Relaxed structures: CsKO

Films of CsKO with (001) faces were cut to different thicknesses. Each has the bulk's composition, and bare surfaces. Indices refer to the conventional cell of the ordered crystal (C2/m). The in-plane lattice was held at the bulk's, and all atoms relaxed.

The (001) surface of CsKO (C2/m), 6.8 Å film, relaxed in PBEsol:
6
Lattice="6.9858 0.0004 0 -1.2056 3.9228 0 0 0 17.9211" pbc="T T F"
Cs 2.451 2.9 5.968
O 2.015 0.619 7.294
K -0.029 2.138 8.12
K 2.488 0.765 9.801
O 0.445 2.283 10.627
Cs 0.008 0.003 11.953

The (001) surface of CsKO (C2/m), 6.8 Å film, relaxed in r2SCAN:
6
Lattice="6.5705 -0.1787 0 -1.2346 4.0169 0 0 0 17.9211" pbc="T T F"
Cs 2.488 2.963 6.02
O 1.98 0.609 7.297
K -0.095 2.169 8.075
K 2.334 0.717 9.846
O 0.259 2.278 10.624
Cs 5.087 3.762 11.901

The (001) surface of CsKO (C2/m), 13.5 Å film, relaxed in PBEsol:
12
Lattice="6.9858 0.0004 0 -1.2056 3.9228 0 0 0 24.6926" pbc="T T F"
Cs 2.748 2.991 6.108
O 2.219 0.682 7.358
K 0.172 2.2 8.106
K 2.545 0.782 9.911
O 0.555 2.317 10.671
Cs 5.234 3.755 11.382
Cs 1.344 2.56 13.311
O 0.244 0.075 14.022
K 5.239 1.61 14.781
K 0.627 0.193 16.587
O 5.565 1.71 17.335
Cs 3.83 3.324 18.584

The (001) surface of CsKO (C2/m), 13.5 Å film, relaxed in r2SCAN:
12
Lattice="6.5705 -0.1787 0 -1.2346 4.0169 0 0 0 24.6926" pbc="T T F"
Cs 2.623 3.004 5.941
O 2.106 0.647 7.22
K 0.083 2.224 8.026
K 2.459 0.756 9.793
O 0.521 2.358 10.603
Cs 4.762 3.662 11.378
Cs 1.264 2.587 13.315
O 0.169 0.052 14.09
K 4.801 1.476 14.9
K 0.607 0.186 16.667
O 5.155 1.584 17.472
Cs 3.403 3.244 18.751

The (001) surface of CsKO (C2/m), 20.3 Å film, relaxed in PBEsol:
18
Lattice="6.9858 0.0004 0 -1.2056 3.9228 0 0 0 31.4641" pbc="T T F"
Cs 2.523 2.922 5.993
O 2.045 0.629 7.292
K 0.031 2.156 8.102
K 2.473 0.76 9.832
O 0.514 2.305 10.65
Cs 5.212 3.748 11.421
Cs 1.385 2.572 13.263
O 0.293 0.09 14.032
K 5.359 1.647 14.857
K 0.765 0.235 16.607
O 5.831 1.792 17.432
Cs 3.534 3.233 18.202
Cs -0.293 2.057 20.043
O 4.404 3.5 20.814
K 3.651 1.122 21.632
K 4.888 3.649 23.362
O 4.079 1.254 24.172
Cs 2.395 2.883 25.472

The (001) surface of CsKO (C2/m), 20.3 Å film, relaxed in r2SCAN:
18
Lattice="6.5705 -0.1787 0 -1.2346 4.0169 0 0 0 31.4641" pbc="T T F"
Cs 2.645 3.011 5.821
O 2.141 0.658 7.113
K 0.123 2.236 7.933
K 2.519 0.774 9.681
O 0.588 2.379 10.507
Cs 4.834 3.684 11.297
Cs 1.356 2.615 13.21
O 0.259 0.079 14.004
K 4.954 1.523 14.865
K 0.758 0.233 16.599
O 5.453 1.676 17.46
Cs 3.122 3.158 18.254
Cs -0.357 2.088 20.167
O 3.889 3.393 20.957
K 3.193 0.981 21.783
K 4.354 3.536 23.531
O 3.571 1.097 24.351
Cs 1.832 2.761 25.643
